Relaxed structures: C2/c Bi2Se3O10(11-1) on F-43m AlSb(110)

2 cells of Bi2Se3O10(11-1) on 6 of AlSb(110), with [1-10] along [1-10]; the film is strained by +3.7% and −2.5% in the plane and +0.7% along its normal. The learned potential PET-MAD placed the film on the substrate, for up to three pairs of terminations. DFT then relaxed up to 6 Å on each side of the interface, with the rest of the substrate held and the rest of the film rigid, and the same atoms of each slab alone.

The interface (66 Al, 32 Bi, 160 O, 66 Sb and 48 Se atoms), relaxed in r2SCAN+rVV10:
372
Lattice="-8.7189 0 0 -4.3594 -18.4956 0 0 0 60.48" pbc="T T F"
Sb -10.903 -16.761 6.978
Sb -6.543 -16.761 6.978
Sb -10.903 -10.596 6.978
Sb -6.543 -10.596 6.978
Sb -6.543 -4.431 6.978
Sb -2.184 -4.431 6.978
Al -8.726 -18.009 7.788
Al -4.366 -18.009 7.788
Al -8.726 -11.844 7.788
Al -4.366 -11.844 7.788
Al -8.726 -5.679 7.788
Al -4.366 -5.679 7.788
Al -10.896 -15.44 9.306
Al -6.537 -15.44 9.306
Al -10.896 -9.275 9.306
Al -6.537 -9.275 9.306
Al -6.537 -3.109 9.306
Al -2.177 -3.109 9.306
Sb -8.717 -13.889 9.444
Sb -4.357 -13.889 9.444
Sb -8.717 -7.724 9.444
Sb -4.357 -7.724 9.444
Sb -8.717 -1.559 9.444
Sb -4.357 -1.559 9.444
Al -8.72 -18.475 11.604
Al -4.36 -18.475 11.604
Sb -10.897 -16.925 11.559
Sb -6.538 -16.925 11.559
Al -8.72 -12.31 11.604
Al -4.36 -12.31 11.604
Sb -10.897 -10.76 11.559
Sb -6.538 -10.76 11.559
Al -8.72 -6.145 11.604
Al -4.36 -6.145 11.604
Sb -6.538 -4.595 11.559
Sb -2.178 -4.595 11.559
Al -10.899 -15.413 13.761
Al -6.539 -15.413 13.761
Sb -8.719 -13.872 13.761
Sb -4.359 -13.872 13.761
Al -6.539 -9.248 13.761
Al -2.18 -9.248 13.761
Sb -8.719 -7.707 13.761
Sb -4.359 -7.707 13.761
Al -6.539 -3.083 13.761
Al -2.18 -3.083 13.761
Sb -8.719 -1.541 13.761
Sb -4.359 -1.541 13.761
Sb -10.899 -16.954 15.941
Sb -6.539 -16.954 15.941
Al -8.719 -12.33 15.941
Al -4.359 -12.33 15.941
Sb -10.899 -10.789 15.941
Sb -6.539 -10.789 15.941
Al -8.719 -6.165 15.941
Al -4.359 -6.165 15.941
Sb -6.539 -4.624 15.941
Sb -2.18 -4.624 15.941
Al -4.359 0 15.941
Al 0 0 15.941
Al -10.899 -15.413 18.12
Al -6.539 -15.413 18.12
Sb -8.719 -13.872 18.12
Sb -4.359 -13.872 18.12
Al -6.539 -9.248 18.12
Al -2.18 -9.248 18.12
Sb -8.719 -7.707 18.12
Sb -4.359 -7.707 18.12
Al -6.539 -3.083 18.12
Al -2.18 -3.083 18.12
Sb -8.719 -1.541 18.12
Sb -4.359 -1.541 18.12
Sb -10.899 -16.954 20.3
Sb -6.539 -16.954 20.3
Al -8.719 -12.33 20.3
Al -4.359 -12.33 20.3
Sb -10.899 -10.789 20.3
Sb -6.539 -10.789 20.3
Al -8.719 -6.165 20.3
Al -4.359 -6.165 20.3
Sb -6.539 -4.624 20.3
Sb -2.18 -4.624 20.3
Al -4.359 0 20.3
Al 0 0 20.3
Al -10.899 -15.413 22.48
Al -6.539 -15.413 22.48
Sb -8.719 -13.872 22.48
Sb -4.359 -13.872 22.48
Al -6.539 -9.248 22.48
Al -2.18 -9.248 22.48
Sb -8.719 -7.707 22.48
Sb -4.359 -7.707 22.48
Al -6.539 -3.083 22.48
Al -2.18 -3.083 22.48
Sb -8.719 -1.541 22.48
Sb -4.359 -1.541 22.48
Al -8.697 -18.451 24.621
Sb -10.887 -16.93 24.629
Sb -6.543 -4.689 24.611
Al -8.685 -0.003 24.645
Sb -6.489 -16.939 24.717
Al -8.655 -12.344 24.659
Al -4.378 -12.296 24.651
Sb -10.869 -10.788 24.694
Sb -6.545 -10.722 24.691
Al -4.339 -6.166 24.664
Sb -2.176 -4.608 24.664
Al -8.757 -6.199 24.751
Al -6.476 -3.089 26.716
Sb -8.557 -14.03 26.793
Sb -4.282 -13.854 26.833
Al -2.226 -9.132 26.819
Al -2.19 -3.042 26.836
Sb -8.647 -1.585 26.752
Sb -4.343 -1.472 26.758
Al -10.836 -15.468 26.852
Al -6.649 -9.134 26.856
Sb -4.436 -7.632 26.913
Al -6.323 -15.582 27.057
Sb -8.799 -7.533 27.149
Al -8.539 -11.961 28.362
Sb -11.059 -11.052 28.807
Al -8.691 -18.376 28.918
Al -4.875 -12.318 28.921
Sb -6.538 -4.443 29.003
Al -8.039 -0.235 28.974
Al -4.33 -6.001 29.064
Sb -6.113 -17.395 29.198
Sb -10.708 -16.655 29.151
Sb -6.632 -10.396 29.209
Sb -2.419 -4.232 29.161
Al -8.927 -5.634 29.329
O -4.513 -1.076 30.255
O -5.139 -13.365 30.362
O -10.626 -9.74 30.353
O -4.292 -7.18 30.43
Bi -6.822 -2.13 30.869
O -8.942 -5.895 31.157
O -8.874 -3.122 31.309
Se -3.138 -1.496 31.307
O -7.055 -14.84 31.513
Se -9.441 -10.358 31.479
Se -6.439 -13.315 31.589
O -10.279 -17.574 32.015
Bi -11.736 -13.487 31.99
O -6.303 -7.133 32.112
Se -4.654 -6.948 32.066
Bi -6.027 -16.902 32.194
Se -9.316 -4.476 32.157
O -10.402 -11.525 32.309
O -3.159 -0.043 32.337
O -12.401 -15.774 32.351
O -3.913 -2.468 32.368
O -6.736 -10.324 32.565
O -9.528 -9.113 32.607
O -4.124 -5.524 32.584
O -0.179 -0.393 32.581
O -10.041 -14.888 32.669
Se -10.886 -16.333 32.864
O -5.279 -13.387 32.881
O -4.01 -8.212 32.889
O -7.85 -4.754 33.123
Bi -8.037 -7.236 33.549
O -11.744 -12.933 34.084
Se -8.874 -1.047 34.102
Se -6.563 -10.463 34.167
Bi -2.76 -9.728 34.178
O -0.828 -2.558 34.223
Bi -4.915 -0.452 34.187
O -5.544 -3.364 34.291
O -10.878 -16.787 34.427
O -7.312 -1.407 34.559
O -7.83 -17.264 34.685
O -5.002 -10.64 34.659
O -7.323 -11.797 34.79
O -10.04 -8.113 34.847
Se -3.911 -3.534 34.77
O -7.267 -14.727 34.853
Se -10.164 -12.801 34.876
O -7.213 -9.078 34.904
O -9.524 -5.662 34.859
O -5.187 -18.445 35.101
Bi -7.528 -3.842 35.14
Bi -5.546 -13.489 35.294
O -3.628 -1.91 35.281
O -4.661 -15.537 35.427
O -10.209 -11.173 35.351
O -6.804 -6.248 35.354
Se -8.171 -15.926 35.72
Se -1.737 -6.703 35.81
O -10.652 -13.653 36.246
O -4.146 -4.396 36.236
O -9.765 -18.366 36.307
O -3.286 -9.085 36.29
Se -12.392 -15.984 36.725
Se -5.853 -6.737 36.725
O -7.22 -16.352 37.079
O -9.4 -7.104 37.079
Bi -6.391 -18.45 37.209
Bi -8.571 -9.202 37.209
O -6.724 -13.416 37.321
O -3.743 -11.551 37.273
O -8.904 -4.168 37.321
O -5.922 -2.303 37.273
O -4.615 -17.107 37.6
O -6.795 -7.859 37.6
O -8.989 -11.995 37.722
Se -3.689 -9.915 37.715
O -2.45 -2.748 37.722
Se -5.869 -0.668 37.715
O -4.029 -14.633 37.785
O -6.209 -5.385 37.785
O -6.71 -10.768 37.904
O -8.89 -1.52 37.904
O -9.832 -15.216 38.161
Se -7.43 -12.215 38.198
O -3.293 -5.968 38.161
Se -0.891 -2.967 38.198
Bi -11.153 -13.054 38.311
Bi -4.613 -3.806 38.311
O -10.85 -9.837 38.498
O -4.311 -0.589 38.498
O -6.3 -18.094 39.433
O -8.48 -8.847 39.433
Bi -5.997 -14.874 39.62
Bi -8.177 -5.627 39.62
Se -9.717 -15.712 39.73
Se -3.178 -6.465 39.73
O -7.308 -12.713 39.766
O -9.487 -3.465 39.766
O -10.437 -17.16 40.019
O -3.898 -7.912 40.019
O -4.399 -13.296 40.136
O -6.579 -4.048 40.136
Se -4.743 -18.015 40.217
O -8.159 -15.926 40.213
Se -6.923 -8.767 40.217
O -1.62 -6.678 40.213
O -3.818 -10.818 40.318
O -5.997 -1.571 40.318
O -10.427 -14.511 40.605
O -3.888 -5.263 40.605
O -4.689 -16.379 40.657
Bi -10.756 -9.479 40.72
O -6.868 -7.131 40.657
Bi -4.217 -0.232 40.72
O -9.924 -11.576 40.84
O -3.385 -2.328 40.84
Se -4.755 -11.943 41.197
Se -6.935 -2.695 41.197
O -7.402 -9.559 41.647
O -0.863 -0.311 41.647
O -6.343 -14.386 41.748
O -8.523 -5.138 41.748
Se -8.983 -11.998 42.19
Se -2.444 -2.751 42.19
O -3.811 -12.366 42.544
O -5.991 -3.118 42.544
O -6.873 -16.813 42.739
Bi -11.701 -14.464 42.674
O -9.053 -7.565 42.739
Bi -5.162 -5.216 42.674
O -3.316 -9.43 42.787
O -5.495 -0.182 42.787
O -9.925 -13.121 43.065
O -3.386 -3.873 43.065
O -12.119 -17.257 43.188
Se -6.819 -15.177 43.181
O -9.339 -10.646 43.25
O -5.58 -8.009 43.188
Se -8.999 -5.929 43.181
O -2.8 -1.399 43.25
O -9.84 -16.029 43.37
O -3.301 -6.782 43.37
O -6.423 -11.23 43.626
O -8.603 -1.982 43.626
Se -10.56 -17.476 43.663
Se -4.021 -8.229 43.663
Bi -5.564 -18.316 43.776
Bi -7.744 -9.068 43.776
O -5.262 -15.098 43.964
O -7.441 -5.851 43.964
O -11.61 -14.108 44.899
O -5.071 -4.861 44.899
Bi -2.588 -10.888 45.086
Bi -4.768 -1.641 45.086
O -10.438 -17.974 45.232
Se -6.308 -11.726 45.196
O -3.898 -8.727 45.232
Se -8.488 -2.478 45.196
O -7.028 -13.173 45.484
O -9.207 -3.926 45.484
O -9.709 -9.309 45.602
O -3.17 -0.062 45.602
Se -10.053 -14.029 45.682
O -4.75 -11.94 45.679
Se -3.514 -4.781 45.682
O -6.93 -2.692 45.679
O -6.948 -16.08 45.784
O -9.128 -6.832 45.784
O -9.999 -12.393 46.122
O -7.018 -10.525 46.071
O -3.459 -3.145 46.122
O -0.479 -1.277 46.071
Bi -5.168 -14.741 46.186
Bi -7.347 -5.493 46.186
O -4.335 -16.837 46.305
O -6.515 -7.589 46.305
Se -7.885 -17.204 46.662
Se -10.065 -7.957 46.662
O -10.48 -14.826 47.113
O -3.941 -5.578 47.113
O -3.025 -10.313 47.2
O -5.204 -1.065 47.2
Se -12.086 -17.286 47.618
Se -5.547 -8.038 47.618
O -6.86 -17.606 47.966
O -9.04 -8.358 47.966
Bi -8.247 -10.501 48.137
Bi -1.707 -1.253 48.137
O -6.602 -14.659 48.236
O -8.782 -5.411 48.236
O -3.273 -12.729 48.274
O -5.452 -3.482 48.274
O -13 -18.415 48.508
O -6.46 -9.167 48.508
O -3.807 -15.906 48.641
O -5.987 -6.659 48.641
Se -3.356 -11.085 48.666
Se -5.535 -1.837 48.666
O -8.768 -13.108 48.928
O -6.398 -12.032 48.892
O -2.229 -3.861 48.928
O -8.577 -2.784 48.892
O -9.673 -16.718 49.244
Se -7.177 -13.447 49.227
O -3.134 -7.471 49.244
Se -9.357 -4.199 49.227
Bi -10.89 -14.351 49.394
O -10.489 -10.734 49.36
Bi -4.351 -5.103 49.394
O -3.949 -1.487 49.36
Bi -5.571 -16.156 50.148
Bi -7.751 -6.909 50.148
O -8.203 -10.243 50.371
O -1.664 -0.996 50.371
O -6.978 -14.056 50.738
O -9.158 -4.809 50.738
Se -9.43 -17.021 50.845
O -4.152 -14.587 50.757
Se -2.89 -7.773 50.845
O -6.332 -5.339 50.757
O -7.796 -17.368 51.132
O -9.976 -8.12 51.132
O -11.432 -12.533 51.163
O -4.893 -3.285 51.163
O -3.515 -9.272 51.281
O -5.694 -0.024 51.281
O -4.552 -17.53 51.527
Bi -10.214 -10.485 51.527
O -6.732 -8.282 51.527
Bi -3.675 -1.237 51.527
Se -6.941 -9.966 51.647
Se -0.401 -0.718 51.647
O -9.999 -15.758 51.676
O -3.46 -6.51 51.676
Se -4.182 -13.171 51.916
Se -6.362 -3.923 51.916
O -8.018 -10.191 52.876
O -1.479 -0.943 52.876
O -3.744 -13.757 53.346
O -5.924 -4.509 53.346

The strained slab of C2/c Bi2Se3O10(11-1) alone (32 Bi, 160 O and 48 Se atoms), relaxed in r2SCAN+rVV10:
240
Lattice="-8.7189 0 0 -4.3594 -18.4956 0 0 0 38.4" pbc="T T F"
O -9.96 -10.177 7.56
O -5.668 -13.708 8.033
O -7.422 -4.271 8.073
Se -3.439 -1.358 8.814
Se -9.436 -10.726 8.972
O -10.196 -17.352 9.143
Se -8.542 -4.563 9.246
O -5.099 -1.592 9.18
Se -6.708 -13.946 9.274
O -8.807 -6.251 9.266
O -6.927 -15.646 9.375
Bi -3.389 -13.371 9.43
O -3.476 -8.181 9.412
Bi -5.237 -3.974 9.403
O -2.937 -2.861 9.358
O -5.921 -6.873 9.635
O -12.451 -15.845 9.79
O -10.194 -14.654 9.75
O -10.862 -11.436 9.776
Se -10.825 -16.186 10.053
O -9.472 -9.304 10.095
O -3.044 -0.224 10.119
O -6.638 -9.857 10.194
Se -4.393 -7.115 10.231
O -3.735 -5.576 10.229
O -8.866 -0.654 10.17
O -5.44 -13.683 10.546
O -7.319 -4.377 10.578
Bi -5.955 -17.054 10.729
Bi -8.029 -7.727 10.688
Bi -2.776 -9.562 11.548
O -5.116 -3.352 11.492
O -10.593 -16.602 11.643
O -3.177 -13.12 11.583
Se -6.483 -10.46 11.709
Se -8.706 -1.226 11.694
Bi -5.029 -0.317 11.652
O -4.408 -7.685 11.788
O -7.254 -11.889 12.01
O -4.901 -10.81 12.041
O -0.664 -2.693 12.015
O -7.131 -1.436 12.127
O -7.721 -17.24 12.226
O -9.928 -7.919 12.199
Se -10.276 -12.82 12.273
Se -3.58 -3.384 12.34
O -7.201 -14.748 12.376
O -9.283 -5.47 12.368
O -0.678 -0.036 12.634
O -10.322 -11.199 12.702
O -7.106 -9.269 12.688
Bi -5.407 -13.408 12.758
Bi -7.532 -4.147 12.779
O -3.586 -1.743 12.78
O -4.623 -15.573 12.915
O -6.771 -6.286 12.908
Se -8.12 -15.861 13.273
Se -10.258 -6.567 13.254
O -10.62 -13.637 13.718
O -4.168 -4.259 13.682
O -9.737 -18.293 13.814
O -3.161 -9.092 13.812
Se -12.328 -15.964 14.231
Se -5.789 -6.716 14.231
O -7.156 -16.332 14.584
O -9.336 -7.084 14.584
Bi -6.327 -18.43 14.714
Bi -8.507 -9.182 14.714
O -6.661 -13.396 14.827
O -3.679 -11.531 14.779
O -8.84 -4.148 14.827
O -5.858 -2.283 14.779
O -4.551 -17.087 15.106
O -6.731 -7.839 15.106
O -8.925 -11.975 15.228
Se -3.625 -9.895 15.221
O -2.386 -2.727 15.228
Se -5.805 -0.648 15.221
O -3.966 -14.613 15.29
O -6.145 -5.365 15.29
O -6.646 -10.748 15.41
O -8.826 -1.5 15.41
O -9.768 -15.195 15.667
Se -7.366 -12.194 15.704
O -3.229 -5.948 15.667
Se -0.827 -2.947 15.704
Bi -11.089 -13.034 15.816
Bi -4.55 -3.786 15.816
O -10.786 -9.817 16.004
O -4.247 -0.569 16.004
O -6.236 -18.074 16.939
O -8.416 -8.826 16.939
Bi -5.933 -14.854 17.126
Bi -8.113 -5.606 17.126
Se -9.653 -15.692 17.236
Se -3.114 -6.444 17.236
O -7.244 -12.693 17.272
O -9.423 -3.445 17.272
O -10.373 -17.139 17.524
O -3.834 -7.892 17.524
O -4.335 -13.275 17.642
O -6.515 -4.028 17.642
Se -4.68 -17.995 17.722
O -8.096 -15.906 17.719
Se -6.859 -8.747 17.722
O -10.275 -6.658 17.719
O -3.754 -10.798 17.824
O -5.934 -1.55 17.824
O -10.363 -14.491 18.111
O -3.824 -5.243 18.111
O -4.625 -16.359 18.163
Bi -10.692 -9.459 18.226
O -6.805 -7.111 18.163
Bi -4.153 -0.211 18.226
O -9.86 -11.555 18.346
O -3.321 -2.308 18.346
Se -4.691 -11.923 18.702
Se -6.871 -2.675 18.702
O -7.338 -9.539 19.153
O -0.799 -0.291 19.153
O -6.28 -14.365 19.254
O -8.459 -5.118 19.254
Se -8.919 -11.978 19.696
Se -2.38 -2.73 19.696
O -3.747 -12.345 20.05
O -5.927 -3.098 20.05
O -6.809 -16.793 20.244
Bi -11.637 -14.444 20.18
O -8.989 -7.545 20.244
Bi -5.098 -5.196 20.18
O -3.252 -9.409 20.293
O -5.431 -0.162 20.293
O -9.861 -13.101 20.571
O -3.322 -3.853 20.571
O -12.055 -17.237 20.694
Se -6.755 -15.157 20.687
O -5.516 -7.989 20.694
Se -8.935 -5.909 20.687
O -9.275 -10.626 20.756
O -2.736 -1.379 20.756
O -9.777 -16.009 20.876
O -3.238 -6.762 20.876
O -6.359 -11.209 21.132
O -8.539 -1.962 21.132
Se -10.496 -17.456 21.169
Se -3.957 -8.208 21.169
Bi -5.5 -18.295 21.282
Bi -7.68 -9.048 21.282
O -5.198 -15.078 21.47
O -7.377 -5.831 21.47
O -11.546 -14.088 22.405
O -5.007 -4.84 22.405
Bi -11.243 -10.868 22.592
Bi -4.704 -1.62 22.592
O -10.374 -17.954 22.737
Se -6.244 -11.706 22.702
O -3.835 -8.707 22.737
Se -8.424 -2.458 22.702
O -6.964 -13.153 22.99
O -9.144 -3.906 22.99
O -9.645 -9.289 23.108
O -3.106 -0.042 23.108
Se -9.99 -14.009 23.188
O -4.687 -11.92 23.185
Se -3.45 -4.761 23.188
O -6.867 -2.672 23.185
O -6.884 -16.06 23.29
O -9.064 -6.812 23.29
O -9.935 -12.373 23.628
O -6.954 -10.505 23.577
O -3.396 -3.125 23.628
O -0.415 -1.257 23.577
Bi -5.104 -14.721 23.692
Bi -7.283 -5.473 23.692
O -4.272 -16.817 23.811
O -6.451 -7.569 23.811
Se -7.821 -17.184 24.168
Se -10.001 -7.937 24.168
O -10.416 -14.806 24.619
O -3.877 -5.558 24.619
O -2.961 -10.292 24.705
O -5.141 -1.045 24.705
Se -12.022 -17.266 25.123
Se -5.483 -8.018 25.123
O -6.797 -17.586 25.472
O -8.976 -8.338 25.472
Bi -8.183 -10.48 25.643
Bi -1.644 -1.232 25.643
O -6.538 -14.638 25.741
O -8.718 -5.391 25.741
O -3.209 -12.709 25.78
O -5.389 -3.461 25.78
O -12.936 -18.395 26.014
O -6.397 -9.147 26.014
O -12.462 -15.886 26.147
O -5.923 -6.639 26.147
Se -3.292 -11.065 26.172
Se -5.472 -1.817 26.172
O -8.705 -13.088 26.434
O -6.334 -12.012 26.398
O -2.166 -3.841 26.434
O -8.513 -2.764 26.398
Se -7.113 -13.427 26.733
Se -9.293 -4.179 26.733
O -9.609 -16.698 26.75
O -3.07 -7.45 26.75
Bi -10.826 -14.331 26.9
O -10.425 -10.714 26.866
Bi -4.287 -5.083 26.9
O -3.885 -1.466 26.866
Bi -5.508 -16.136 27.654
Bi -7.687 -6.888 27.654
O -8.139 -10.223 27.876
O -1.6 -0.975 27.876
O -6.914 -14.036 28.244
O -9.094 -4.788 28.244
O -4.089 -14.567 28.263
O -6.269 -5.319 28.263
Se -9.366 -17.001 28.351
Se -2.827 -7.753 28.351
O -7.733 -17.348 28.638
O -9.912 -8.1 28.638
O -11.368 -12.512 28.668
O -4.829 -3.265 28.668
O -3.451 -9.252 28.787
O -5.63 -0.004 28.787
O -4.488 -17.509 29.033
Bi -10.15 -10.465 29.033
O -6.668 -8.262 29.033
Bi -3.611 -1.217 29.033
O -9.935 -15.738 29.181
Se -6.877 -9.946 29.152
O -3.396 -6.49 29.181
Se -0.338 -0.698 29.152
Se -4.119 -13.151 29.422
Se -6.298 -3.903 29.422
O -7.955 -10.17 30.382
O -1.415 -0.923 30.382
O -3.681 -13.737 30.851
O -5.86 -4.489 30.851
